Relaxed structures from a DFT study of the aqueous equilibrium [In(CH3N5)(OH)(H2O)4]²⁺ + CH2N5⁻ ⇌ [In(CH2N5)(CH3N5)(OH)(H2O)3]⁺ + H2O; ligand, in any protonation state: 5-aminotetrazolate

They can include metastable forms and fragments. Learned potentials proposed many of the starting structures.

A dissolved species (2 C, 12 H, 1 In, 10 N and 4 O atoms, charge +1, singlet), relaxed in B3LYP-D4 in a continuum of water:
29
pbc="F F F"
In -0.639 -0.543 -0.459
N 0.561 -0.402 2.959
C -0.607 0.3 2.694
N -1.119 0.427 1.457
N -2.249 1.151 1.592
N -2.412 1.421 2.848
N -1.401 0.906 3.574
H 0.74 -0.488 3.96
H 1.369 0.023 2.493
N 1.859 0.342 -2.9
C 2.101 0.758 -1.663
N 1.326 0.546 -0.582
N 1.925 1.142 0.475
N 3.008 1.706 0.114
N 3.146 1.488 -1.215
H 1.073 -0.319 -3.019
H 2.551 0.477 -3.63
O 0.256 -2.193 0.823
O -0.266 -1.371 -2.312
O -1.878 1.235 -1.223
O -2.602 -1.715 -0.233
H 3.95 1.846 -1.732
H 1.085 -2.557 0.469
H 0.477 -1.818 1.716
H -1.092 -1.578 -2.775
H -2.425 1.538 -0.467
H -2.499 1.017 -1.938
H -3.369 -1.18 0.033
H -2.868 -2.159 -1.056

A dissolved species (2 C, 10 H, 1 In, 10 N and 3 O atoms, charge +1, singlet), relaxed in B3LYP-D4 in a continuum of water:
26
pbc="F F F"
In 0.161 1.21 -0.409
N 1.326 -1.762 -2.045
C 0.05 -1.465 -2.23
N -0.61 -0.408 -1.712
N -1.893 -0.474 -2.141
N -2.062 -1.491 -2.883
N -0.872 -2.13 -2.961
H 1.73 -2.596 -2.46
H 1.861 -1.142 -1.409
N 1.712 -0.33 2.438
C 0.476 0.106 2.62
N -0.306 0.708 1.7
N -1.493 0.989 2.289
N -1.49 0.607 3.501
N -0.278 0.053 3.74
H 2.216 -0.788 3.191
H 2.109 -0.224 1.485
O -2.106 1.807 -0.402
O 0.675 3.082 -1.049
O 2.034 0.244 -0.261
H 2.744 0.854 -0.513
H -2.593 1.181 -0.974
H -0.044 -0.333 4.656
H -0.124 3.618 -1.165
H -2.459 1.674 0.5
H -0.764 -2.987 -3.506

A dissolved species (2 C, 12 H, 1 In, 10 N and 4 O atoms, charge +1, singlet), relaxed in B3LYP-D4 in a continuum of water:
29
pbc="F F F"
In 0.303 -0.913 0.279
N 1.967 1.933 -1.238
C 2.043 1.85 0.147
N 1.387 0.919 0.858
N 1.707 1.137 2.148
N 2.53 2.136 2.201
N 2.765 2.615 0.964
H 1.012 2.15 -1.545
H 2.619 2.619 -1.619
N -3.205 -1.159 -0.55
C -2.647 0.024 -0.78
N -1.359 0.354 -0.57
N -1.206 1.652 -0.922
N -2.311 2.136 -1.328
N -3.232 1.147 -1.248
H -2.559 -1.936 -0.331
H -4.165 -1.334 -0.831
O 2.128 -2.075 1.035
O 1.519 -0.797 -1.633
O -0.842 -2.581 -0.131
O -0.191 -0.877 2.524
H -4.202 1.301 -1.527
H 2.472 -2.714 0.388
H 1.949 -2.59 1.84
H 1.02 -1.022 -2.436
H 1.83 0.142 -1.751
H -0.59 -3.324 0.438
H 0.37 -0.161 2.899
H -1.111 -0.632 2.721

A dissolved species (2 C, 12 H, 1 In, 10 N and 4 O atoms, charge +1, singlet), relaxed in B3LYP-D4 in a continuum of water:
29
pbc="F F F"
In 0.214 -0.893 0.271
N 1.891 1.968 -1.179
C 2.003 1.834 0.199
N 1.348 0.891 0.896
N 1.706 1.059 2.185
N 2.55 2.039 2.248
N 2.761 2.556 1.022
H 0.935 2.221 -1.452
H 2.55 2.65 -1.555
N -3.225 -1.115 -0.752
C -2.686 0.093 -0.855
N -1.424 0.434 -0.528
N -1.279 1.756 -0.779
N -2.364 2.245 -1.23
N -3.264 1.235 -1.286
H -2.581 -1.889 -0.509
H -4.165 -1.289 -1.093
O 2.015 -2.168 0.9
O 1.3 -0.711 -1.72
O -0.945 -2.578 -0.021
O -0.431 -0.763 2.464
H -4.215 1.389 -1.623
H 1.757 -3.052 1.212
H 2.571 -1.795 1.606
H 2.041 -1.335 -1.804
H 1.699 0.2 -1.767
H -0.551 -3.147 -0.7
H -0.46 -1.614 2.932
H 0.248 -0.22 2.919

A dissolved species (2 C, 10 H, 1 In, 10 N and 3 O atoms, charge +1, singlet), relaxed in B3LYP-D4 in a continuum of water:
26
pbc="F F F"
In 0.164 -0.564 -0.243
N 3.544 0.327 0.71
C 3.106 0.742 -0.54
N 1.91 0.404 -1.061
N 1.835 1.014 -2.265
N 2.918 1.696 -2.439
N 3.743 1.55 -1.383
H 4.4 0.805 0.992
H 3.69 -0.685 0.758
N -2.988 -1.334 1.067
C -2.787 -0.049 0.811
N -1.668 0.507 0.304
N -1.875 1.843 0.199
N -3.043 2.136 0.607
N -3.637 0.983 0.995
H -2.224 -1.994 0.862
H -3.872 -1.654 1.449
O -0.441 -0.561 -2.443
O -0.429 -2.441 0.293
O 0.998 0.014 1.783
H -4.59 0.974 1.364
H -1.361 -0.303 -2.622
H 0.13 0.107 -2.884
H -0.406 -3.041 -0.469
H 1.97 0.207 1.698
H 0.912 -0.682 2.456

A dissolved species (2 C, 10 H, 1 In, 10 N and 3 O atoms, charge +1, singlet), relaxed in B3LYP-D4 in a continuum of water:
26
pbc="F F F"
In -0.402 0.186 0.356
N 0.574 3.455 -0.888
C -0.444 2.794 -1.564
N -0.964 1.618 -1.162
N -1.904 1.288 -2.074
N -1.924 2.207 -2.983
N -1.027 3.171 -2.698
H 0.953 4.228 -1.436
H 0.27 3.809 0.024
N 0.541 -2.633 2.197
C 0.845 -2.681 0.908
N 0.599 -1.728 -0.015
N 1.068 -2.17 -1.207
N 1.581 -3.325 -1.072
N 1.459 -3.673 0.231
H 0.775 -3.406 2.813
H 0.079 -1.784 2.556
O -2.323 -0.842 -0.34
O -0.746 -0.059 2.353
O 1.625 1.184 0.303
H 1.807 -4.569 0.576
H -2.631 -0.325 -1.118
H -3.043 -0.802 0.313
H -0.336 0.656 2.865
H 1.542 2.084 -0.116
H 2.026 1.318 1.178

A dissolved species (2 C, 12 H, 1 In, 10 N and 4 O atoms, charge +1, singlet), relaxed in B3LYP-D4 in a continuum of water:
29
pbc="F F F"
In 0.759 -0.902 -0.234
N -2.07 -0.219 1.958
C -2.385 -0.61 0.728
N -1.523 -0.944 -0.251
N -2.254 -1.297 -1.333
N -3.499 -1.203 -1.083
N -3.616 -0.776 0.198
H -1.064 -0.055 2.145
H -2.793 0.095 2.596
N 0.529 2.614 0.595
C 0.627 2.35 -0.702
N 0.758 1.132 -1.262
N 0.818 1.303 -2.602
N 0.735 2.539 -2.9
N 0.615 3.221 -1.735
H 0.585 1.806 1.241
H 0.451 3.57 0.925
O 1.04 -2.047 -1.931
O 0.765 -2.944 0.881
O 0.656 0.047 1.641
O 3.088 -0.778 -0.018
H 1.09 -2.89 1.795
H 1.366 -0.246 2.231
H 1.052 -1.478 -2.715
H 3.402 -0.748 0.901
H -4.529 -0.627 0.627
H 0.534 4.238 -1.721
H 1.312 -3.621 0.449
H 3.55 -1.531 -0.425

A dissolved species (2 C, 12 H, 1 In, 10 N and 4 O atoms, charge +1, singlet), relaxed in B3LYP-D4 in a continuum of water:
29
pbc="F F F"
In -0.664 0.194 -0.174
N 0.944 -1.595 -2.823
C 1.747 -1.318 -1.721
N 1.28 -0.74 -0.6
N 2.345 -0.579 0.209
N 3.394 -1.025 -0.405
N 3.06 -1.503 -1.62
H 0.225 -2.295 -2.621
H 1.493 -1.898 -3.628
N 1.422 1.234 2.469
C 0.274 0.573 2.865
N -0.594 0.019 1.994
N -1.608 -0.482 2.735
N -1.359 -0.226 3.977
N -0.186 0.432 4.105
H 1.952 1.608 3.255
H 2.017 0.657 1.856
O -0.738 0.553 -2.373
O 0.221 2.242 0.131
O -2.655 1.204 -0.082
O -1.792 -1.714 -0.477
H -1.626 0.519 -2.767
H -0.193 -0.151 -2.828
H 0.783 2.218 0.949
H 0.801 2.543 -0.59
H -2.601 2.169 0.037
H -3.22 1.063 -0.861
H -2.372 -1.967 0.263
H -2.351 -1.734 -1.274

A dissolved species (2 C, 10 H, 1 In, 10 N and 3 O atoms, charge +1, singlet), relaxed in B3LYP-D4 in a continuum of water:
26
pbc="F F F"
In 0.869 0.413 1.094
N -0.639 1.217 -1.98
C -1.396 1.449 -0.916
N -1.051 1.255 0.373
N -2.108 1.61 1.143
N -3.071 2.006 0.411
N -2.66 1.919 -0.877
H 0.326 0.888 -1.824
H -0.985 1.415 -2.914
N 1.059 -2.348 -1.277
C 0.292 -2.553 -0.213
N 0.079 -1.694 0.803
N -0.762 -2.296 1.677
N -1.074 -3.46 1.266
N -0.433 -3.652 0.088
H 1.142 -3.054 -2
H 1.519 -1.427 -1.356
O 1.25 0.103 3.07
O 1.543 2.64 1.343
O 1.772 0.287 -0.771
H 1.615 3.121 0.501
H -3.271 2.19 -1.649
H -0.529 -4.524 -0.434
H 1.525 0.933 3.487
H 2.583 0.816 -0.823
H 2.406 2.746 1.777

A dissolved species (2 C, 10 H, 1 In, 10 N and 3 O atoms, charge +1, singlet), relaxed in B3LYP-D4 in a continuum of water:
26
pbc="F F F"
In 0.329 0.443 -1.116
N -0.928 1.202 2.378
C 0.328 1.471 2.049
N 0.958 1.23 0.881
N 2.224 1.71 0.998
N 2.407 2.216 2.148
N 1.25 2.08 2.829
H -1.248 1.385 3.325
H -1.512 0.624 1.763
N -0.53 -3.064 -1.548
C -1.294 -2.391 -0.699
N -1.131 -1.11 -0.311
N -2.132 -0.823 0.553
N -2.889 -1.832 0.723
N -2.396 -2.826 -0.047
H 0.323 -2.59 -1.886
H -0.709 -4.045 -1.736
O 1.979 1.953 -1.818
O 1.434 -1.133 -1.848
O -1.176 1.577 -1.915
H 2.62 2.064 -1.089
H 1.156 2.416 3.789
H -2.84 -3.745 -0.076
H 2.494 1.625 -2.575
H 2.09 -0.832 -2.495
H -0.806 2.396 -2.278

A dissolved species with 12 outer waters (2 C, 36 H, 1 In, 10 N and 16 O atoms, charge +1, singlet), relaxed in B3LYP-D4 in a continuum of water:
65
pbc="F F F"
In -0.234 -1.386 -0.633
N 1.811 -2.117 2.288
C 0.629 -1.448 2.545
N -0.171 -0.961 1.575
N -1.22 -0.42 2.209
N -1.068 -0.589 3.485
N 0.083 -1.228 3.743
H 2.269 -2.443 3.138
H 2.45 -1.552 1.718
N 1.525 0.54 -3.081
C 2.073 0.533 -1.87
N 1.745 -0.297 -0.858
N 2.52 0.034 0.196
N 3.29 1.002 -0.111
N 3.046 1.337 -1.396
H 0.857 -0.214 -3.29
H 1.883 1.152 -3.806
O 0.695 -3.321 -0.034
O -0.227 -1.705 -2.722
O -1.238 0.573 -0.984
O -2.233 -2.298 -0.29
H 3.42 2.232 -1.81
H 1.267 -3.787 -0.714
H 1.237 -3.203 0.782
H -1.071 -1.381 -3.073
H -0.87 1.344 -0.459
H -2.21 0.511 -0.827
H -2.951 -1.631 -0.415
H -2.417 -3.078 -0.89
O -3.425 0.476 4.662
H -3.984 -0.249 4.979
H -2.573 0.047 4.402
O -2.552 -4.46 -1.813
H -1.778 -4.461 -2.429
H -3.335 -4.458 -2.385
O 3.551 3.81 -2.352
H 4.198 4.335 -1.857
H 2.662 4.108 -2.028
O 1.172 2.355 2.613
H 1.071 1.505 3.065
H 2.147 2.469 2.499
O -2.623 3.631 1.151
H -2.578 4.218 1.921
H -2.989 2.778 1.495
O -3.486 1.144 1.898
H -2.64 0.625 1.865
H -3.77 1.011 2.827
O 1.004 4.32 -1.539
H 0.596 3.729 -0.857
H 0.767 5.22 -1.269
O 3.892 2.611 2.169
H 4.164 3.513 1.941
H 3.881 2.122 1.317
O -0.219 2.663 0.285
H -1.045 3.1 0.614
H 0.313 2.483 1.101
O -3.849 -0.097 -0.484
H -4.616 0.107 -1.04
H -4.001 0.34 0.387
O -0.269 -4.236 -3.325
H -0.238 -3.235 -3.161
H -0.327 -4.354 -4.285
O 2.005 -4.641 -1.911
H 2.73 -4.141 -2.316
H 1.256 -4.586 -2.558

A dissolved species with 12 outer waters (2 C, 36 H, 1 In, 10 N and 16 O atoms, charge +1, singlet), relaxed in B3LYP-D4 in a continuum of water:
65
pbc="F F F"
In 0.732 -0.937 0.159
N -2.622 -1.108 2.055
C -2.602 -0.995 0.726
N -1.535 -0.83 -0.083
N -1.998 -0.798 -1.353
N -3.267 -0.929 -1.359
N -3.68 -1.054 -0.083
H -1.811 -0.837 2.624
H -3.526 -1.123 2.517
N 0.623 2.66 -0.219
C 0.967 1.979 -1.318
N 0.947 0.643 -1.467
N 1.34 0.376 -2.734
N 1.591 1.463 -3.357
N 1.357 2.483 -2.504
H 0.59 2.099 0.648
H 0.887 3.639 -0.162
O 0.933 -2.504 -1.259
O 0.44 -2.557 1.687
O 0.748 0.568 1.653
O 3.008 -0.909 0.341
H 0.901 -2.477 2.559
H 1.659 0.69 1.959
H 0.435 -2.326 -2.071
H 3.332 -1.009 1.283
H -4.707 -1.167 0.154
H 1.618 3.483 -2.706
H 0.612 -3.457 1.31
H 3.392 -1.649 -0.202
O 3.757 4.113 -0.409
H 3.306 4.254 0.437
H 3.82 3.131 -0.501
O 3.798 -1.114 2.875
H 4.065 -0.254 3.234
H 3.008 -1.384 3.403
O 4.121 1.402 -0.824
H 3.699 0.63 -0.384
H 5.072 1.237 -0.75
O -0.475 -0.198 3.804
H -0.699 0.558 4.366
H -0.006 0.181 2.987
O -7.393 -1.458 -2.059
H -7.736 -2.332 -2.302
H -6.607 -1.315 -2.644
O 1.51 -1.971 4.104
H 0.783 -1.304 4.221
H 1.471 -2.568 4.866
O -0.129 6.156 -1.409
H -0.006 6.832 -0.724
H -0.619 5.446 -0.965
O 2.192 5.066 -2.5
H 2.779 4.83 -1.741
H 1.412 5.508 -2.093
O -5.121 -1.022 -3.529
H -4.435 -0.951 -2.824
H -5.121 -0.158 -3.969
O 0.714 -4.744 0.132
H 1.574 -5.189 0.112
H 0.788 -3.995 -0.527
O 3.557 -2.841 -1.444
H 2.557 -2.812 -1.493
H 3.774 -3.725 -1.113
O -6.31 -1.385 0.43
H -6.757 -1.415 -0.458
H -6.705 -0.629 0.891

A dissolved species with 12 outer waters (2 C, 38 H, 1 In, 10 N and 17 O atoms, charge +1, singlet), relaxed in B3LYP-D4 in a continuum of water:
68
pbc="F F F"
In -0.492 -1.081 0.052
N -0.359 0.473 3.451
C -1.534 0.013 2.966
N -1.708 -0.694 1.825
N -3.023 -0.995 1.753
N -3.609 -0.501 2.787
N -2.722 0.137 3.577
H -0.408 1.159 4.21
H 0.429 0.569 2.807
N 2.338 0.228 -1.997
C 2.375 0.535 -0.683
N 1.479 0.184 0.249
N 1.871 0.758 1.404
N 2.946 1.43 1.234
N 3.283 1.313 -0.063
H 1.746 -0.6 -2.182
H 3.241 0.248 -2.48
O 0.91 -2.311 1.597
O 0.545 -1.836 -1.609
O -1.068 1.185 -0.327
O -2.39 -1.146 -1.342
H 4.153 1.752 -0.466
H 1.64 -2.665 1.03
H 1.341 -1.751 2.261
H -0.036 -2.375 -2.165
H -2.045 1.283 -0.394
H -0.706 1.492 -1.197
H -3.054 -0.474 -1.051
H -2.1 -0.825 -2.244
O -1.315 -3.304 0.337
H -1.928 -3.621 -0.373
H -0.587 -3.943 0.372
O -0.589 2.381 5.774
H -0.621 3.316 5.523
H -1.533 2.12 5.907
O 5.234 -0.077 -2.69
H 5.198 -0.751 -1.962
H 5.819 -0.442 -3.37
O -3.843 1.056 -0.603
H -4.508 1.064 0.131
H -4.244 1.555 -1.331
O -3.08 -3.762 -1.683
H -3.971 -3.996 -1.38
H -3.046 -2.777 -1.666
O 4.981 -1.746 -0.557
H 4.102 -2.2 -0.527
H 4.99 -1.169 0.222
O -3.186 1.469 5.923
H -3.078 0.936 5.081
H -3.309 0.814 6.627
O 0.05 4.335 -3.768
H 0.471 4.975 -3.172
H 0.544 4.416 -4.599
O 2.574 -3.052 -0.433
H 1.827 -2.678 -0.993
H 2.636 -3.993 -0.655
O -5.61 1.03 1.51
H -6.438 0.566 1.313
H -5.107 0.421 2.098
O -0.009 1.789 -2.757
H 0.057 2.704 -3.123
H 0.904 1.444 -2.679
O 5.497 2.265 -1.345
H 5.572 1.448 -1.901
H 6.311 2.297 -0.819
O -1.654 -0.164 -3.721
H -1.027 0.559 -3.468
H -1.128 -0.786 -4.246
